Relaxed structures from a DFT study of Ga on Si's site at the 30° Shockley partial in Si (Fd-3m)

They can include metastable forms and reference structures, such as a clean host or a free molecule. Learned potentials proposed many of the starting structures, and made any amorphous part.

The defect in the perfect supercell (GaSi575, charge +1), relaxed in r2SCAN:
576
Lattice="20.0042 -18.8602 0 20.0042 18.8602 0 0 0 15.3993" pbc="T T T"
Si 20.004 -16.504 0
Si 22.226 -15.719 0.001
Si 15.559 -13.36 -0.001
Si 22.225 -13.361 0.001
Si 17.781 -12.575 0
Si 24.446 -12.576 0.001
Si 11.114 -10.217 -0.001
Si 17.781 -10.216 0
Si 24.447 -10.217 0.001
Si 13.335 -9.433 0
Si 20.003 -9.432 0.001
Si 26.667 -9.433 0.001
Si 13.336 -7.072 -0.001
Si 20.002 -7.073 0
Si 26.659 -7.072 0.01
Si 8.891 -6.289 0
Si 15.558 -6.288 0.001
Si 22.224 -6.289 0.001
Si 8.892 -3.929 -0.001
Si 15.559 -3.928 0
Si 22.227 -3.931 0
Si 4.445 -3.145 0
Si 11.113 -3.145 0
Si 17.782 -3.144 0.001
Si 24.45 -3.148 0
Si 4.446 -0.786 -0.001
Si 11.114 -0.784 0
Si 17.782 -0.785 0
Si 24.45 -0.789 -0.001
Si 31.116 -0.785 0.003
Si 0 -0.002 0
Si 6.668 -0.002 0.001
Si 13.336 0.001 0.001
Si 20.005 -0.001 0.001
Si 26.673 -0.006 -0.001
Si 6.668 2.358 0
Si 13.336 2.362 0
Si 20.005 2.358 0
Si 26.672 2.354 -0.001
Si 33.342 2.355 -0.001
Si 8.89 3.143 0.002
Si 15.559 3.144 0.001
Si 22.227 3.142 0
Si 28.894 3.138 -0.001
Si 35.563 3.14 0
Si 8.891 5.503 0
Si 15.559 5.505 0.001
Si 22.227 5.5 0
Si 28.895 5.499 -0.002
Si 11.112 6.293 0.002
Si 17.781 6.288 0.002
Si 24.449 6.284 0
Si 31.117 6.282 0
Si 17.78 8.648 0
Si 24.45 8.643 -0.001
Si 13.343 9.433 0.018
Si 20.003 9.43 0.001
Si 26.672 9.427 0
Si 13.35 11.786 0.018
Si 26.673 11.787 -0.001
Si 15.561 12.561 0.017
Si 22.228 12.572 0
Si 22.227 14.931 -0.001
Si 17.778 15.712 -0.001
Si 18.892 -15.719 1.925
Si 18.892 -13.36 1.925
Si 25.56 -13.359 1.925
Si 14.447 -12.576 1.925
Si 21.113 -12.575 1.926
Si 14.447 -10.216 1.924
Si 21.113 -10.217 1.926
Si 27.784 -10.215 1.924
Si 16.669 -9.432 1.926
Si 23.334 -9.433 1.927
Si 10.003 -7.073 1.923
Si 16.669 -7.072 1.925
Si 23.328 -7.074 1.929
Si 30.01 -7.069 1.916
Si 12.224 -6.289 1.925
Si 18.891 -6.288 1.926
Si 25.547 -6.292 1.931
Si 32.242 -6.302 1.931
Si 5.558 -3.93 1.924
Si 12.226 -3.928 1.924
Si 18.893 -3.929 1.925
Si 25.561 -3.932 1.924
Si 32.23 -3.937 1.916
Si 27.786 -3.152 1.92
Si 34.451 -3.151 1.921
Si 7.779 -3.145 1.925
Si 14.447 -3.144 1.925
Si 21.115 -3.145 1.926
Si 1.113 -0.786 1.924
Si 7.78 -0.786 1.925
Si 14.448 -0.783 1.925
Si 21.116 -0.787 1.925
Si 27.784 -0.791 1.923
Si 34.453 -0.79 1.922
Si 3.335 -0.001 1.925
Si 10.002 -0.002 1.926
Si 16.67 0 1.926
Si 23.339 -0.003 1.925
Si 30.005 -0.001 1.926
Si 36.674 -0.004 1.924
Si 3.334 2.357 1.925
Si 10.002 2.358 1.926
Si 16.671 2.359 1.925
Si 23.338 2.356 1.924
Si 30.006 2.359 1.925
Si 36.675 2.356 1.924
Si 5.556 3.142 1.926
Si 12.224 3.144 1.926
Si 18.893 3.144 1.926
Si 25.561 3.14 1.924
Si 32.229 3.138 1.924
Si 12.225 5.504 1.925
Si 18.893 5.502 1.925
Si 25.561 5.499 1.924
Si 32.229 5.499 1.924
Si 7.778 6.286 1.926
Si 14.451 6.278 1.933
Si 21.116 6.286 1.926
Si 27.783 6.283 1.924
Si 14.45 8.635 1.93
Si 21.116 8.645 1.924
Si 27.784 8.643 1.923
Si 10.002 9.43 1.925
Si 16.67 9.43 1.928
Si 23.338 9.429 1.925
Si 30.006 9.427 1.925
Si 16.687 11.791 1.929
Si 23.34 11.787 1.923
Si 18.905 12.571 1.932
Si 25.562 12.572 1.924
Si 18.895 14.93 1.923
Si 21.116 15.715 1.925
Si 20.004 -16.504 3.849
Si 15.559 -13.36 3.849
Si 22.226 -13.36 3.85
Si 11.114 -10.217 3.849
Si 17.78 -10.216 3.85
Si 13.335 -9.432 3.85
Si 13.335 -7.072 3.849
Si 26.672 -7.073 3.849
Si 8.892 -6.289 3.849
Si 15.557 -6.287 3.85
Si 28.896 -6.293 3.846
Si 8.892 -3.929 3.849
Si 15.559 -3.928 3.85
Si 22.226 -3.93 3.85
Si 28.897 -3.933 3.846
Si 35.564 -3.931 3.847
Si 31.12 -3.151 3.844
Si 4.447 -3.145 3.85
Si 24.449 -3.147 3.85
Si 4.447 -0.786 3.849
Si 11.114 -0.785 3.85
Si 17.782 -0.785 3.85
Si 24.45 -0.788 3.849
Si 31.119 -0.79 3.846
Si 37.787 -0.787 3.848
Si 0 -0.002 3.849
Si 26.672 -0.005 3.849
Si 33.341 -0.005 3.848
Si 6.668 2.358 3.85
Si 20.005 2.358 3.85
Si 26.672 2.354 3.848
Si 33.341 2.355 3.848
Si 22.227 3.142 3.85
Si 35.563 3.14 3.849
Si 22.227 5.5 3.849
Si 28.895 5.5 3.849
Si 24.45 6.284 3.85
Si 31.117 6.283 3.849
Si 11.114 8.647 3.849
Si 24.451 8.643 3.849
Si 26.672 9.428 3.849
Si 26.675 11.787 3.848
Si 15.56 12.569 3.85
Si 22.229 14.931 3.849
Si 17.782 15.714 3.849
Si 22.226 -15.718 3.85
Si 17.78 -12.575 3.85
Si 24.448 -12.575 3.851
Si 24.449 -10.216 3.85
Si 20.002 -9.431 3.851
Si 26.671 -9.432 3.851
Si 19.999 -7.073 3.852
Si 22.22 -6.289 3.854
Si 11.114 -3.145 3.85
Si 17.781 -3.144 3.85
Si 6.668 -0.001 3.85
Si 13.336 0 3.851
Si 20.004 -0.001 3.85
Si 13.336 2.36 3.851
Si 8.89 3.143 3.851
Si 15.56 3.139 3.854
Si 28.893 3.141 3.85
Si 8.891 5.502 3.85
Si 15.562 5.497 3.855
Si 11.113 6.287 3.852
Si 17.782 6.286 3.853
Si 17.783 8.646 3.85
Si 13.338 9.428 3.853
Si 20.006 9.429 3.852
Si 13.335 11.79 3.856
Si 20.015 11.788 3.853
Si 22.234 12.572 3.853
Si 18.892 -15.718 5.775
Si 18.893 -13.36 5.774
Si 25.561 -13.359 5.775
Si 14.446 -12.576 5.774
Si 21.114 -12.575 5.775
Si 14.447 -10.216 5.774
Si 21.114 -10.216 5.775
Si 27.784 -10.215 5.775
Si 10.002 -9.433 5.774
Si 16.668 -9.431 5.775
Si 23.337 -9.432 5.776
Si 10.003 -7.073 5.774
Si 16.667 -7.072 5.774
Si 23.337 -7.073 5.774
Si 30.006 -7.071 5.774
Si 12.224 -6.288 5.775
Si 18.887 -6.287 5.775
Si 25.56 -6.29 5.775
Si 32.231 -6.291 5.775
Si 5.559 -3.93 5.774
Si 12.226 -3.928 5.774
Si 18.892 -3.928 5.775
Si 25.562 -3.931 5.774
Si 32.229 -3.931 5.772
Si 7.78 -3.145 5.775
Si 14.447 -3.144 5.775
Si 21.115 -3.144 5.775
Si 27.785 -3.149 5.774
Si 34.452 -3.148 5.774
Si 1.113 -0.786 5.774
Si 7.781 -0.786 5.774
Si 14.448 -0.784 5.775
Si 21.116 -0.786 5.774
Si 27.785 -0.79 5.772
Si 34.453 -0.788 5.773
Si 3.335 -0.001 5.775
Si 10.002 -0.001 5.775
Si 16.671 -0.003 5.777
Si 23.338 -0.002 5.775
Si 30.007 -0.005 5.772
Si 36.675 -0.003 5.774
Si 3.334 2.357 5.774
Si 10.002 2.359 5.775
Si 16.673 2.355 5.776
Si 23.338 2.356 5.774
Si 30.007 2.355 5.772
Si 36.675 2.356 5.773
Si 5.556 3.142 5.775
Si 12.224 3.144 5.776
Si 18.894 3.142 5.776
Si 25.561 3.14 5.774
Si 32.229 3.14 5.774
Si 12.225 5.504 5.776
Si 18.895 5.501 5.776
Si 25.561 5.499 5.774
Si 32.229 5.499 5.774
Si 7.779 6.286 5.776
Si 14.448 6.285 5.778
Si 21.117 6.285 5.776
Si 27.782 6.285 5.774
Si 14.448 8.646 5.777
Si 21.118 8.643 5.775
Si 27.784 8.644 5.773
Si 10.002 9.429 5.777
Si 16.67 9.43 5.777
Si 23.34 9.428 5.775
Si 16.673 11.79 5.774
Si 23.347 11.787 5.774
Si 18.896 12.572 5.775
Si 25.567 12.572 5.775
Si 18.895 14.931 5.773
Si 21.117 15.716 5.774
Si 20.005 -16.503 7.699
Si 22.227 -15.718 7.7
Si 15.559 -13.36 7.698
Si 22.227 -13.359 7.699
Si 17.78 -12.575 7.7
Si 24.449 -12.574 7.7
Si 11.114 -10.216 7.699
Si 17.78 -10.216 7.699
Si 24.449 -10.216 7.7
Si 13.335 -9.432 7.7
Si 20.002 -9.431 7.7
Si 26.671 -9.432 7.702
Si 13.336 -7.072 7.7
Si 20 -7.073 7.697
Si 26.672 -7.072 7.7
Si 8.892 -6.289 7.7
Si 15.557 -6.287 7.701
Si 22.22 -6.288 7.697
Si 28.896 -6.292 7.705
Si 8.892 -3.929 7.699
Si 15.559 -3.927 7.7
Si 22.227 -3.93 7.699
Si 28.897 -3.932 7.699
Si 35.564 -3.93 7.699
Si 4.447 -3.144 7.699
Si 11.114 -3.145 7.7
Si 17.781 -3.144 7.701
Si 24.45 -3.146 7.7
Si 31.12 -3.149 7.701
Si 4.447 -0.786 7.699
Si 11.114 -0.785 7.7
Si 17.783 -0.785 7.701
Si 24.45 -0.788 7.698
Si 31.118 -0.788 7.697
Si 37.787 -0.787 7.698
Si 0.001 -0.001 7.699
Si 6.669 -0.001 7.7
Si 13.336 0 7.701
Si 20.005 -0.001 7.701
Si 26.672 -0.005 7.699
Si 33.34 -0.004 7.699
Si 6.669 2.358 7.7
Si 13.336 2.361 7.701
Si 20.005 2.358 7.7
Si 26.672 2.355 7.698
Si 33.341 2.356 7.697
Si 8.89 3.143 7.701
Si 15.56 3.141 7.701
Si 22.228 3.142 7.7
Si 28.893 3.142 7.696
Si 35.563 3.141 7.699
Si 8.891 5.503 7.701
Si 15.561 5.499 7.699
Si 22.228 5.5 7.7
Si 28.895 5.502 7.697
Si 11.113 6.288 7.702
Si 17.783 6.287 7.701
Si 24.45 6.284 7.7
Si 31.117 6.284 7.699
Si 11.114 8.648 7.702
Si 17.783 8.646 7.7
Si 24.451 8.643 7.699
Si 13.337 9.43 7.703
Si 20.006 9.43 7.7
Si 26.673 9.428 7.7
Si 13.335 11.792 7.692
Si 20.015 11.788 7.695
Si 26.675 11.787 7.7
Si 15.56 12.57 7.701
Si 22.234 12.573 7.697
Si 22.23 14.931 7.698
Si 17.782 15.714 7.699
Si 18.893 -15.718 9.624
Si 18.892 -13.36 9.623
Si 25.561 -13.359 9.625
Si 14.447 -12.576 9.624
Si 21.114 -12.575 9.625
Si 14.448 -10.216 9.624
Si 21.114 -10.217 9.624
Si 27.784 -10.214 9.626
Si 10.002 -9.433 9.625
Si 16.669 -9.431 9.625
Si 23.335 -9.432 9.625
Si 10.003 -7.073 9.624
Si 16.669 -7.072 9.624
Si 23.329 -7.073 9.62
Si 30.01 -7.067 9.632
Si 12.224 -6.288 9.625
Si 18.891 -6.288 9.625
Si 25.548 -6.291 9.62
Si 32.241 -6.299 9.62
Si 5.558 -3.929 9.624
Si 12.226 -3.928 9.624
Si 18.893 -3.929 9.624
Si 25.561 -3.932 9.623
Si 32.229 -3.933 9.626
Si 27.786 -3.15 9.628
Si 7.78 -3.145 9.625
Si 14.447 -3.143 9.626
Si 21.116 -3.145 9.625
Si 34.451 -3.149 9.626
Si 1.114 -0.786 9.623
Si 7.78 -0.785 9.624
Si 14.448 -0.783 9.625
Si 21.117 -0.787 9.624
Si 27.784 -0.79 9.622
Si 34.453 -0.788 9.622
Si 3.335 -0.001 9.624
Si 10.002 -0.001 9.625
Si 16.671 0 9.626
Si 23.339 -0.003 9.625
Si 30.004 0.002 9.619
Si 36.675 -0.003 9.624
Si 3.335 2.358 9.624
Si 10.002 2.359 9.625
Si 16.671 2.36 9.626
Si 23.339 2.356 9.624
Si 30.005 2.361 9.619
Si 36.675 2.357 9.623
Si 5.556 3.143 9.625
Si 12.224 3.145 9.627
Si 18.893 3.144 9.626
Si 25.561 3.14 9.624
Si 32.229 3.14 9.623
Si 12.225 5.506 9.627
Si 18.893 5.503 9.626
Si 25.561 5.499 9.624
Si 32.23 5.5 9.623
Si 7.778 6.287 9.626
Si 14.449 6.282 9.624
Si 21.116 6.287 9.626
Si 27.783 6.283 9.624
Si 14.449 8.64 9.625
Si 21.117 8.645 9.625
Si 27.784 8.643 9.624
Si 10.002 9.432 9.629
Si 16.67 9.431 9.626
Si 23.339 9.429 9.625
Si 16.688 11.792 9.619
Si 23.34 11.787 9.624
Si 18.905 12.572 9.618
Si 25.562 12.572 9.625
Si 18.896 14.931 9.623
Si 21.117 15.716 9.624
Si 20.005 -16.503 11.548
Si 22.227 -15.718 11.549
Si 15.559 -13.359 11.548
Si 22.226 -13.36 11.549
Si 17.781 -12.575 11.549
Si 11.114 -10.217 11.549
Si 17.781 -10.215 11.549
Si 24.448 -10.217 11.549
Si 13.336 -9.433 11.55
Si 13.336 -7.072 11.549
Si 20.002 -7.073 11.549
Si 26.659 -7.071 11.539
Si 8.891 -6.289 11.55
Si 22.224 -6.289 11.55
Si 8.892 -3.929 11.549
Si 15.559 -3.928 11.549
Si 22.227 -3.93 11.549
Si 28.901 -3.937 11.549
Si 4.446 -3.145 11.549
Si 24.45 -3.148 11.55
Si 4.446 -0.786 11.549
Si 11.114 -0.784 11.55
Si 17.783 -0.785 11.55
Si 24.451 -0.789 11.548
Si 31.114 -0.78 11.538
Si 37.789 -0.786 11.547
Si 0.001 -0.001 11.548
Si 6.668 -0.001 11.549
Si 26.673 -0.005 11.549
Si 33.34 -0.006 11.549
Si 6.668 2.358 11.549
Si 20.005 2.358 11.55
Si 26.672 2.354 11.548
Si 33.342 2.356 11.547
Si 28.895 3.138 11.549
Si 35.564 3.141 11.549
Si 22.227 5.5 11.549
Si 28.895 5.499 11.548
Si 24.45 6.285 11.549
Si 31.117 6.282 11.549
Si 24.45 8.643 11.549
Si 13.341 9.438 11.543
Si 26.672 9.428 11.549
Si 13.351 11.793 11.527
Si 20.006 11.789 11.549
Si 26.674 11.787 11.549
Si 15.562 12.563 11.535
Si 22.228 12.572 11.55
Si 22.228 14.931 11.549
Si 17.779 15.714 11.548
Si 24.447 -12.576 11.55
Si 20.003 -9.431 11.55
Si 26.669 -9.432 11.552
Si 15.558 -6.288 11.55
Si 28.878 -6.301 11.557
Si 35.563 -3.932 11.55
Si 11.114 -3.144 11.55
Si 17.782 -3.144 11.55
Si 31.121 -3.139 11.554
Si 13.336 0.001 11.551
Si 20.005 -0.001 11.55
Si 13.336 2.362 11.551
Si 8.89 3.144 11.55
Si 15.559 3.145 11.552
Si 22.227 3.142 11.55
Si 8.891 5.504 11.551
Si 15.559 5.506 11.552
Si 11.112 6.294 11.552
Si 17.782 6.289 11.551
Si 17.781 8.648 11.551
Si 11.115 8.658 11.556
Si 20.004 9.43 11.55
Si 18.896 -15.715 13.474
Si 18.894 -13.357 13.474
Si 25.555 -13.366 13.475
Si 14.447 -12.577 13.474
Si 21.116 -12.573 13.475
Si 14.447 -10.217 13.474
Si 21.115 -10.215 13.474
Si 27.777 -10.227 13.475
Si 16.669 -9.432 13.475
Si 23.337 -9.432 13.475
Si 29.985 -9.429 13.477
Si 10.003 -7.073 13.474
Si 16.669 -7.072 13.474
Si 23.336 -7.073 13.474
Si 29.981 -7.076 13.473
Si 12.224 -6.289 13.475
Si 18.891 -6.288 13.475
Si 25.558 -6.292 13.475
Ga 32.225 -6.302 13.479
Si 5.558 -3.929 13.473
Si 12.226 -3.928 13.474
Si 18.893 -3.929 13.474
Si 25.563 -3.932 13.473
Si 32.234 -3.905 13.467
Si 27.787 -3.152 13.473
Si 7.78 -3.145 13.475
Si 14.447 -3.144 13.475
Si 21.116 -3.145 13.475
Si 34.446 -3.137 13.473
Si 1.111 -0.788 13.473
Si 7.78 -0.785 13.474
Si 14.448 -0.783 13.475
Si 21.116 -0.787 13.474
Si 27.785 -0.791 13.472
Si 34.464 -0.779 13.471
Si 3.333 -0.004 13.474
Si 10.002 0 13.475
Si 16.671 0 13.475
Si 23.339 -0.003 13.474
Si 30.008 -0.009 13.473
Si 36.681 0.005 13.473
Si 3.332 2.354 13.474
Si 10.002 2.361 13.475
Si 16.671 2.359 13.475
Si 23.338 2.356 13.474
Si 30.006 2.354 13.472
Si 36.679 2.363 13.473
Si 5.553 3.137 13.475
Si 12.224 3.147 13.476
Si 18.893 3.144 13.476
Si 25.561 3.14 13.474
Si 32.229 3.136 13.473
Si 12.225 5.509 13.475
Si 18.893 5.502 13.475
Si 25.561 5.499 13.473
Si 32.229 5.499 13.473
Si 7.77 6.277 13.476
Si 14.446 6.295 13.477
Si 21.115 6.286 13.475
Si 27.783 6.283 13.474
Si 21.116 8.645 13.474
Si 27.784 8.643 13.473
Si 14.442 8.658 13.476
Si 16.667 9.433 13.476
Si 23.338 9.429 13.475
Si 30.006 9.426 13.474
Si 16.664 11.794 13.474
Si 23.34 11.788 13.473
Si 18.888 12.571 13.474
Si 25.562 12.572 13.474
Si 18.892 14.93 13.473
Si 21.114 15.714 13.474
Si 28.877 -6.303 15.394
Si 28.901 -3.939 15.395
Si 35.561 -3.935 15.393
Si 31.122 -3.146 15.39
Si 37.788 -0.788 15.398
Si 33.341 -0.008 15.397
Si 11.116 8.657 15.395
Si 20.005 11.789 15.398
